Relaxed structures from a DFT study of these cases:
- bis(acetylacetonato)dioxomolybdenum adsorbed on hydroxylated monoclinic ZrO2(-111), with 4.5 bridging OH per nm²
- the reaction MoO2(acac)2 → MoC10H14O6* (in which its C bonds to the surface's O; MoO2(acac)2 = bis(acetylacetonato)dioxomolybdenum) on hydroxylated monoclinic ZrO2(-111), with 4.5 bridging OH per nm²
- the reaction O-H* + MoO2(acac)2 → O-MoO2(acac)* + Hacac (MoO2(acac)2 = bis(acetylacetonato)dioxomolybdenum) on hydroxylated monoclinic ZrO2(-111), with 4.5 bridging OH per nm²
- the reaction MoO2(acac)2 → MoO2(acac)* + acac* (MoO2(acac)2 = bis(acetylacetonato)dioxomolybdenum) on hydroxylated monoclinic ZrO2(-111), with 4.5 bridging OH per nm²
- the reaction O-H* + MoO2(acac)2 → O-MoO(OH)(acac)2* (MoO2(acac)2 = bis(acetylacetonato)dioxomolybdenum) on hydroxylated monoclinic ZrO2(-111), with 4.5 bridging OH per nm²

They can include metastable forms and reference structures, such as a clean host or a free molecule. Learned potentials proposed many of the starting structures, and made any amorphous part.

A slab (C10H26MoO84Zr36), relaxed in r2SCAN+rVV10 with the first 45 atoms held:
157
Lattice="11.9703 0 0 -4.9808 11.1149 0 0 0 32.5" pbc="T T F"
H 0.136 2.003 6.001
H 6.455 5.707 6.001
H 0.808 9.414 6
H 7.439 2.71 6.131
H 1.79 6.416 6.131
H -3.862 10.115 6.135
O -0.314 2.757 6.399
O 6.005 6.461 6.4
O 0.357 10.167 6.4
O 7.946 3.331 6.665
O 2.297 7.037 6.664
O -3.355 10.739 6.665
O 10.665 0.424 7.316
O 5.014 4.129 7.315
O -0.636 7.834 7.316
O 4.15 0.677 7.63
O 8.146 0.699 7.563
Zr 9.684 2.355 7.648
O -1.501 4.382 7.631
O 2.496 4.404 7.561
Zr 4.033 6.059 7.648
O -3.154 8.109 7.562
O 4.819 8.087 7.63
Zr -1.617 9.764 7.648
Zr 3.741 2.632 8.046
Zr -1.91 6.337 8.046
Zr 4.411 10.042 8.046
Zr 6.226 0.108 8.101
Zr 0.575 3.813 8.1
Zr 6.894 7.518 8.101
O 1.75 2.014 8.175
O 8.07 5.719 8.178
O 2.42 9.424 8.178
Zr 0.501 0.4 8.405
Zr 6.821 4.106 8.405
Zr 1.17 7.811 8.405
O 5.89 2.14 8.743
O 0.24 5.845 8.743
O 6.559 9.55 8.743
O -0.659 2.231 9.026
O 5.661 5.936 9.027
O 0.01 9.641 9.027
O 8.57 3.07 9.241
O 2.919 6.775 9.241
O -2.731 10.48 9.241
O 3.792 2.989 9.994
O -1.839 6.728 9.98
O 4.456 10.419 9.991
O 6.685 0.196 10.323
O 1.038 3.891 10.32
O 7.343 7.608 10.313
O 0.249 0.321 10.541
O 6.557 4.009 10.546
O 0.912 7.725 10.544
Zr 5.567 2.029 10.848
Zr -0.085 5.733 10.854
Zr 6.202 9.457 10.865
O 4.25 0.46 11.042
O -1.403 4.177 11.006
O 4.915 7.875 11.05
Zr -0.282 2.338 11.166
Zr 6.037 6.039 11.167
Zr 0.403 9.744 11.155
Zr 8.621 3.559 11.252
Zr 2.968 7.249 11.263
Zr -2.674 10.965 11.267
O 9.738 1.745 11.398
O 4.077 5.42 11.392
O -1.549 9.141 11.438
Zr -2.873 7.562 11.544
Zr 8.449 0.161 11.615
Zr 2.774 3.858 11.591
O 8.105 5.586 11.85
O 1.778 1.853 11.909
O 2.457 9.276 11.884
O 7.308 1.99 12.129
O 1.646 5.697 12.111
O -3.992 9.408 12.079
O 4.549 2.891 12.449
O -1.111 6.599 12.443
O 5.227 10.379 12.448
O -0.216 2.844 13.184
O 6.056 6.41 13.188
O 0.457 10.233 13.193
O 8.979 3.684 13.386
O 3.334 7.335 13.411
O -2.342 11.047 13.483
O -3.197 7.448 13.639
O 8.079 0.027 13.722
O 2.44 3.756 13.69
Zr 1.486 1.783 14.043
Zr 7.832 5.472 14
Zr 2.22 9.157 14.024
O 0.894 7.601 14.237
Zr -3.613 9.416 14.245
Zr 7.777 2.089 14.326
O 6.588 3.86 14.309
Zr 2.076 5.777 14.34
O 0.307 0.132 14.408
Zr 4.59 3.274 14.389
Zr -1.089 7.013 14.386
O 6.361 8.802 14.443
Zr 5.232 10.662 14.48
O 9.824 1.557 14.714
Zr -1.359 3.583 14.771
O 0.144 5.214 14.806
Zr 4.973 7.245 14.792
Zr -0.588 10.947 14.751
O 5.833 1.474 14.871
O 4.162 5.202 14.875
O -1.574 9.018 14.924
O 3.299 1.769 15.116
O -2.343 5.508 15.114
O 3.956 9.146 15.155
O 6.768 6.285 15.703
O 0.317 2.57 15.768
O 1.093 9.924 15.755
O 8.692 3.155 16.032
O 2.87 6.841 16.042
H 7.252 6.928 16.238
H 0.022 1.803 16.278
H 1.597 10.521 16.317
H 8.248 3.919 16.418
H 2.398 7.601 16.404
O -3.936 8.989 16.395
H 3.162 1.028 16.682
O 5.943 10.704 16.707
O 3.389 0.105 16.938
H 4.055 6.002 17.63
O 5.792 8.075 17.601
Mo 7.096 9.775 17.649
H 5.72 5.5 17.853
O -3.583 11.08 18.078
C -2.182 10.911 18.22
C 4.891 6.019 18.34
C 5.286 7.433 18.594
H -0.701 9.368 18.622
C -1.772 9.529 18.596
H -2.464 6.427 18.653
H 2.996 1.846 18.86
C -2.591 8.524 18.969
O 8.055 8.622 19.028
C 3.271 0.849 19.214
H 4.353 0.791 19.328
H 4.603 5.513 19.258
H -0.983 7.135 19.33
C -2.071 7.173 19.35
O 5.944 10.117 19.343
C 5.07 8 19.851
H 2.797 0.674 20.179
C 5.354 9.329 20.152
H -2.427 6.902 20.346
H 4.6 7.391 20.609
H 4.415 10.848 21.299
C 4.971 9.926 21.468
H 5.882 10.197 22.007
H 4.382 9.242 22.074
